Relaxed structures from a DFT study of a Ga dangling bond (backed by three N) near the interface of SiO2 on the polar faces of GaN

They can include metastable forms and reference structures, such as a clean host or a free molecule. Learned potentials proposed many of the starting structures, and made any amorphous part.

A reaction's end (Ga79H8N75O73Si33), relaxed in HSE06:
268
Lattice="11.4786 0 0 -0.4415 11.4701 0 0.483 -0.349 25.1699" pbc="T T T"
N 2.311 8.86 0.444
N 8.465 7.217 0.514
N 4.6 11.126 0.615
N 9.388 4.196 0.706
N 6.255 4.892 0.749
N 3.23 5.744 0.721
N 0.126 6.492 0.725
N 5.418 8.023 0.696
N 10.717 9.576 0.832
N 1.897 0.472 0.854
N 10.319 1.201 0.913
N 7.203 1.937 0.905
N 1.016 3.48 0.856
N 7.726 10.365 0.857
N 4.117 2.732 0.971
Ga 4.079 9.36 1.224
Ga 8.02 5.445 1.267
Ga 1.888 7.074 1.27
Ga 10.261 7.748 1.259
Ga 7.205 8.558 1.33
Ga 1.036 10.1 1.32
Ga 6.764 0.126 1.393
Ga 3.725 0.894 1.359
Ga 8.983 2.445 1.441
Ga 2.77 4.006 1.439
Ga 11.129 4.751 1.368
Ga 5.004 6.213 1.374
Ga 0.569 1.715 1.502
Ga 5.885 3.197 1.528
Ga 9.462 10.901 1.498
N 10.256 7.785 3.247
N 4.096 9.326 3.222
N 6.758 0.13 3.35
N 3.683 0.899 3.336
N 11.152 4.734 3.323
N 8.065 5.506 3.256
N 4.991 6.266 3.313
N 1.903 7.056 3.251
N 7.195 8.545 3.281
N 1.027 10.079 3.281
N 0.588 1.687 3.421
N 8.958 2.448 3.391
N 5.874 3.201 3.44
N 2.772 3.988 3.371
N 9.424 10.855 3.42
Ga 3.221 5.781 3.947
Ga 0.125 6.532 3.905
Ga 8.512 7.27 3.938
Ga 5.419 8.058 3.921
Ga 2.353 8.825 3.93
Ga 10.748 9.549 3.947
Ga 1.916 0.385 3.963
Ga 10.294 1.18 4.025
Ga 7.197 1.91 4.009
Ga 4.089 2.689 4.001
Ga 1.004 3.484 3.997
Ga 9.38 4.251 3.964
Ga 6.322 5.008 3.978
Ga 7.642 10.324 3.97
Ga 4.55 11.087 3.959
N 1.899 0.385 5.915
N 7.183 1.921 5.943
N 4.084 2.698 5.949
N 1.003 3.468 5.927
N 9.378 4.251 5.914
N 6.312 5.009 5.923
N 3.234 5.77 5.893
N 0.132 6.527 5.877
N 8.511 7.281 5.9
N 5.431 8.055 5.892
N 2.356 8.833 5.892
N 10.752 9.56 5.899
N 7.642 10.328 5.924
N 4.553 11.093 5.921
N 10.293 1.169 5.97
Ga 3.657 0.895 6.545
Ga 8.947 2.459 6.536
Ga 5.867 3.223 6.546
Ga 2.757 4 6.549
Ga 11.154 4.737 6.531
Ga 1.91 7.043 6.502
Ga 10.276 7.795 6.537
Ga 9.421 10.824 6.542
Ga 6.763 0.133 6.561
Ga 0.602 1.677 6.562
Ga 8.06 5.513 6.59
Ga 4.991 6.277 6.566
Ga 7.193 8.552 6.565
Ga 4.118 9.314 6.567
Ga 1.02 10.085 6.569
N 1.931 7.047 8.43
N 6.772 0.14 8.516
N 3.649 0.896 8.492
N 0.616 1.67 8.519
N 8.932 2.458 8.464
N 5.857 3.232 8.49
N 2.73 4.011 8.488
N 11.15 4.716 8.475
N 4.997 6.273 8.528
N 10.268 7.798 8.491
N 7.201 8.56 8.528
N 4.134 9.314 8.541
N 1.019 10.093 8.544
N 9.441 10.812 8.491
N 8.039 5.508 8.553
Ga 10.277 1.175 9.007
Ga 4.064 2.723 9.035
Ga 0.163 6.52 9.005
Ga 7.173 1.95 9.12
Ga 9.383 4.225 9.131
Ga 2.338 8.799 9.129
Ga 4.554 11.133 9.111
Ga 1.915 0.395 9.217
Ga 0.989 3.461 9.18
Ga 6.27 4.985 9.235
Ga 3.223 5.775 9.165
Ga 8.512 7.285 9.191
Ga 5.467 8.025 9.199
Ga 10.752 9.544 9.203
Ga 7.68 10.343 9.159
N 10.243 1.191 10.884
N 4.013 2.742 10.911
N 0.222 6.528 10.874
N 7.135 1.959 11.067
N 9.369 4.214 11.073
N 3.231 5.773 11.088
N 2.378 8.811 11.076
N 7.748 10.374 11.106
N 4.543 11.151 11.092
N 0.92 3.436 11.201
N 6.216 4.957 11.25
N 8.497 7.275 11.161
N 5.485 8.053 11.219
N 10.792 9.492 11.241
N 1.937 0.406 11.276
Ga 4.133 9.345 11.455
Ga 11.115 4.855 11.617
Ga 6.805 0.164 11.685
Ga 3.757 1.046 11.717
Ga 0.447 1.58 11.679
Ga 8.929 2.42 11.651
Ga 5.726 3.117 11.71
Ga 10.332 7.606 11.668
Ga 9.544 10.916 11.67
Ga 2.755 3.989 11.752
Ga 8.02 5.455 11.769
Ga 1.9 7.014 11.756
Ga 7.269 8.627 11.873
Ga 1.097 10.035 11.913
Ga 4.912 6.271 11.961
O 10.523 6.13 13.03
O 10.952 0.341 13.178
O 4.88 2.044 13.193
H 2.957 3.884 13.263
H 1.689 6.982 13.274
O 6.641 -0.159 13.424
O 8.937 2.003 13.413
H 0.879 4.407 13.633
H 0.96 5.147 13.648
O 8.148 5.283 13.565
O 7.406 8.956 13.665
O 1.476 9.758 13.657
O 4.758 6.409 13.787
Si 9.815 0.943 14.239
Si 9.558 5.605 14.244
Si 7.071 10.37 14.386
O 8.489 11.139 14.732
Si 4.933 2.41 14.8
O 6.014 3.634 14.898
O 10.162 4.293 14.96
O 3.091 8.041 14.97
Si 2.36 9.481 14.958
O 3.547 10.598 14.971
Si 3.9 6.654 15.133
O 3.474 2.874 15.328
O 2.811 5.442 15.321
O 9.57 6.837 15.29
O 10.555 1.706 15.455
O 5.405 1.182 15.722
O 6.105 10.245 15.695
O 0.967 3.474 15.765
Si 10.864 3.221 15.947
Si 2.487 3.99 15.958
O 7.335 5.829 16.048
Si 4.735 11.065 15.973
Si 6.741 4.303 16.183
O 1.49 9.601 16.3
O 4.756 6.756 16.548
Si 8.477 6.935 16.461
O 7.871 3.287 16.713
O 8.147 8.508 16.695
O 10.462 9.856 16.862
O 5.604 4.43 17.332
O 10.306 3.358 17.476
O 2.658 4.099 17.535
Si 0.458 9.591 17.511
Si 8.99 9.64 17.507
O 4.246 10.8 17.49
O 8.081 10.964 17.699
Si 5.248 5.924 17.872
O 9.086 6.449 17.877
Si 8.783 3.197 18.057
O 0.513 8.16 18.292
O 0.863 10.789 18.539
O 6.579 6.426 18.698
O 8.548 1.812 18.833
Si 2.739 4.856 18.938
O 4.05 5.813 18.945
Si 4.864 -0.185 19.023
Si 7.989 0.311 19.008
O 9.363 9.2 19.025
O 8.319 4.351 19.105
Si 8.108 5.959 19.074
O 6.402 0.269 19.172
O 1.443 5.791 19.194
O 3.972 1.149 19.273
Si 0.975 7.291 19.582
O 2.878 3.645 19.977
O 4.005 10.041 20
Si 1.174 -0.15 20.07
O 2.253 8.031 20.231
O 1.639 1.383 20.296
Si 3.115 2.085 20.291
Si 9.417 10.105 20.373
O 8.137 11.08 20.351
O 8.583 6.615 20.461
O 10.678 11.101 20.507
O 11.213 7.133 20.636
Si 2.855 9.359 20.932
O 1.661 10.439 21.048
Si 9.756 7.361 21.293
O 9.464 8.944 21.48
O 3.964 2.178 21.659
O 5.357 0.043 22.352
O 3.241 8.915 22.452
Si 4.836 1.481 22.806
O 9.652 6.759 22.818
O 5.729 8.965 23.422
O 4.939 4.499 23.503
O 11.066 4.608 23.549
O 1.137 7.65 23.525
O 9.8 2.241 23.622
O 6.042 2.254 23.569
O 8.374 4.419 23.644
O 2.343 5.048 23.568
O 1.129 1.18 23.745
O 6.979 6.571 23.663
O 7.796 -0.244 23.825
O 4.28 6.924 23.817
O 8.319 8.641 23.843
Si 2.309 8.698 23.782
Ga 5.611 10.705 23.791
O 9.915 10.655 23.844
Ga 0.78 5.901 23.935
Si 8.532 7.057 23.945
O 1.678 10.203 23.878
O 3.704 1.048 23.953
Ga 6.613 4.012 23.966
Ga 10.862 0.896 24.108
Si 9.803 3.778 24.052
Si 3.79 5.393 24.096
Si 5.743 7.565 24.098
Si 2.326 0.281 24.266
Si 8.451 10.172 24.261
H 1.509 3.076 25.004
H 11.143 9.348 24.987
H 7.659 1.552 25.052
H 4.678 2.398 25.127

A reaction's end (Ga79H8N75O73Si33), relaxed in HSE06:
268
Lattice="11.4786 0 0 -0.4415 11.4701 0 0.483 -0.349 25.1699" pbc="T T T"
N 2.304 8.868 0.448
N 8.458 7.221 0.515
N 4.592 11.131 0.616
N 9.381 4.2 0.708
N 3.223 5.749 0.723
N 0.119 6.497 0.726
N 5.41 8.027 0.699
N 6.247 4.896 0.752
N 10.709 9.58 0.834
N 1.89 0.478 0.856
N 10.311 1.205 0.915
N 7.195 1.941 0.908
N 1.008 3.484 0.857
N 7.718 10.368 0.857
N 4.108 2.735 0.972
Ga 4.072 9.365 1.227
Ga 8.012 5.449 1.269
Ga 1.881 7.079 1.271
Ga 10.254 7.752 1.26
Ga 7.198 8.562 1.331
Ga 1.028 10.106 1.323
Ga 6.756 0.129 1.394
Ga 3.717 0.898 1.362
Ga 8.975 2.449 1.443
Ga 2.762 4.01 1.44
Ga 11.122 4.756 1.368
Ga 4.997 6.217 1.377
Ga 0.562 1.719 1.504
Ga 5.877 3.201 1.53
Ga 9.453 10.905 1.499
N 10.248 7.787 3.247
N 4.089 9.329 3.225
N 3.676 0.902 3.338
N 11.144 4.736 3.324
N 8.056 5.508 3.258
N 4.983 6.268 3.316
N 1.896 7.059 3.252
N 7.187 8.547 3.283
N 1.02 10.082 3.284
N 6.749 0.132 3.352
N 0.581 1.689 3.423
N 8.949 2.45 3.393
N 5.865 3.203 3.442
N 2.764 3.99 3.372
N 9.415 10.857 3.421
Ga 3.213 5.782 3.949
Ga 0.118 6.535 3.905
Ga 8.504 7.272 3.937
Ga 5.411 8.061 3.924
Ga 2.346 8.827 3.932
Ga 10.74 9.552 3.948
Ga 1.908 0.388 3.967
Ga 10.286 1.181 4.025
Ga 7.188 1.912 4.011
Ga 4.08 2.691 4.004
Ga 0.997 3.486 3.998
Ga 9.372 4.253 3.964
Ga 6.313 5.009 3.98
Ga 7.634 10.326 3.972
Ga 4.541 11.09 3.963
N 1.893 0.386 5.919
N 7.172 1.921 5.945
N 0.995 3.468 5.928
N 9.369 4.251 5.914
N 6.302 5.008 5.926
N 3.226 5.769 5.894
N 0.125 6.528 5.877
N 8.504 7.282 5.899
N 5.423 8.056 5.895
N 2.348 8.833 5.893
N 10.746 9.562 5.9
N 7.634 10.328 5.926
N 4.543 11.095 5.925
N 10.284 1.168 5.971
N 4.074 2.699 5.953
Ga 8.937 2.457 6.534
Ga 11.146 4.737 6.527
Ga 1.904 7.043 6.503
Ga 10.268 7.795 6.535
Ga 9.413 10.823 6.543
Ga 6.754 0.133 6.565
Ga 3.649 0.898 6.553
Ga 0.593 1.677 6.564
Ga 5.856 3.222 6.552
Ga 2.748 4 6.554
Ga 8.051 5.514 6.588
Ga 4.981 6.277 6.568
Ga 7.186 8.551 6.566
Ga 4.11 9.315 6.571
Ga 1.013 10.085 6.572
N 1.926 7.045 8.431
N 6.763 0.137 8.52
N 3.641 0.9 8.504
N 0.607 1.667 8.52
N 8.92 2.452 8.46
N 5.843 3.228 8.498
N 2.717 4.01 8.494
N 11.14 4.715 8.47
N 4.987 6.272 8.53
N 10.261 7.797 8.489
N 7.197 8.556 8.53
N 4.125 9.314 8.545
N 1.014 10.091 8.548
N 9.434 10.809 8.492
N 8.03 5.509 8.55
Ga 10.268 1.172 9.007
Ga 0.157 6.519 8.996
Ga 7.163 1.947 9.123
Ga 4.049 2.727 9.056
Ga 9.371 4.22 9.119
Ga 2.331 8.794 9.137
Ga 4.545 11.132 9.118
Ga 1.906 0.393 9.223
Ga 0.974 3.459 9.18
Ga 6.262 4.984 9.232
Ga 3.213 5.772 9.172
Ga 8.51 7.282 9.192
Ga 5.461 8.025 9.197
Ga 10.747 9.542 9.203
Ga 7.673 10.34 9.159
N 10.233 1.182 10.883
N 3.987 2.755 10.939
N 0.219 6.519 10.862
N 7.123 1.954 11.071
N 9.355 4.203 11.054
N 3.226 5.764 11.096
N 2.372 8.799 11.085
N 7.741 10.368 11.106
N 4.533 11.149 11.099
N 0.895 3.428 11.201
N 6.212 4.953 11.243
N 8.506 7.267 11.17
N 5.484 8.052 11.213
N 10.791 9.484 11.244
N 1.929 0.403 11.281
Ga 4.127 9.339 11.458
Ga 8.921 2.414 11.65
Ga 11.099 4.841 11.594
Ga 6.798 0.158 11.689
Ga 3.746 1.045 11.726
Ga 0.434 1.572 11.691
Ga 5.717 3.116 11.713
Ga 10.344 7.593 11.661
Ga 9.539 10.907 11.666
Ga 2.715 3.995 11.779
Ga 8.016 5.444 11.756
Ga 1.891 6.998 11.773
Ga 4.914 6.27 11.947
Ga 7.269 8.62 11.874
Ga 1.096 10.03 11.921
O 10.613 6.038 13.046
O 10.959 0.333 13.169
O 4.875 2.046 13.198
H 2.731 3.912 13.307
H 1.67 6.93 13.286
O 6.646 -0.161 13.429
O 8.948 1.996 13.412
O 8.178 5.265 13.543
O 7.408 8.95 13.663
O 1.486 9.756 13.664
O 4.808 6.419 13.771
Si 9.826 0.934 14.235
Si 9.587 5.573 14.231
Si 7.077 10.364 14.386
O 8.5 11.129 14.726
Si 4.951 2.4 14.807
O 6.042 3.616 14.891
O 3.122 8.036 14.947
O 10.146 4.267 14.975
Si 2.376 9.468 14.96
O 3.554 10.594 14.984
Si 3.942 6.654 15.112
O 9.557 6.842 15.233
O 3.5 2.862 15.343
O 2.872 5.427 15.271
O 10.581 1.686 15.448
O 5.427 1.171 15.726
O 0.985 3.482 15.669
O 6.116 10.234 15.697
Si 10.896 3.205 15.926
Si 2.498 3.995 15.918
O 7.348 5.82 16.031
H 0.781 6.407 15.981
Si 4.748 11.056 15.981
Si 6.767 4.291 16.174
O 1.511 9.562 16.309
Si 8.488 6.934 16.425
O 4.789 6.756 16.531
H 0.338 6.405 16.576
O 7.904 3.284 16.709
O 8.166 8.508 16.674
O 10.484 9.849 16.871
O 5.623 4.419 17.318
O 10.355 3.335 17.465
O 2.612 4.131 17.5
Si 0.482 9.598 17.522
Si 9.005 9.633 17.501
O 4.266 10.791 17.5
O 8.1 10.96 17.693
O 9.11 6.449 17.838
Si 5.274 5.916 17.854
Si 8.828 3.191 18.045
O 0.531 8.2 18.358
O 0.893 10.822 18.517
O 6.608 6.411 18.683
O 8.58 1.81 18.825
Si 2.746 4.863 18.912
O 4.066 5.809 18.914
Si 4.889 -0.188 19.03
Si 8.014 0.311 19.001
Si 8.145 5.957 19.049
O 9.36 9.186 19.021
O 8.373 4.352 19.089
O 6.426 0.274 19.169
O 1.463 5.804 19.212
O 3.992 1.141 19.28
Si 1.005 7.3 19.622
O 2.903 3.642 19.937
O 4.036 10.04 20.013
Si 1.195 -0.143 20.056
O 1.653 1.39 20.295
Si 3.131 2.09 20.282
O 2.294 8.022 20.267
O 8.158 11.081 20.346
O 8.62 6.616 20.435
Si 9.433 10.098 20.364
O 10.699 11.089 20.484
O 11.245 7.129 20.673
Si 2.881 9.368 20.946
O 1.681 10.443 21.032
Si 9.773 7.36 21.295
O 9.482 8.944 21.477
O 3.968 2.194 21.658
O 5.355 0.052 22.352
O 3.251 8.944 22.477
Si 4.83 1.489 22.807
O 9.644 6.757 22.818
O 5.733 8.97 23.425
O 4.934 4.506 23.503
O 1.14 7.654 23.525
O 9.792 2.247 23.624
O 6.034 2.259 23.578
O 8.367 4.424 23.647
O 11.061 4.612 23.553
O 2.338 5.051 23.569
O 1.12 1.19 23.749
O 6.973 6.576 23.665
O 7.789 -0.239 23.827
O 4.274 6.931 23.818
O 8.321 8.646 23.84
Si 2.302 8.71 23.79
Ga 5.604 10.71 23.792
O 9.908 10.662 23.845
O 3.694 1.051 23.949
Ga 0.776 5.906 23.935
Si 8.527 7.061 23.945
O 1.657 10.209 23.883
Ga 6.606 4.017 23.97
Ga 10.854 0.902 24.111
Si 9.796 3.783 24.055
Si 3.784 5.399 24.096
Si 5.737 7.57 24.1
Si 2.316 0.287 24.268
Si 8.445 10.176 24.26
H 1.501 3.079 25.006
H 11.136 9.354 24.989
H 7.649 1.556 25.054
H 4.672 2.401 25.128
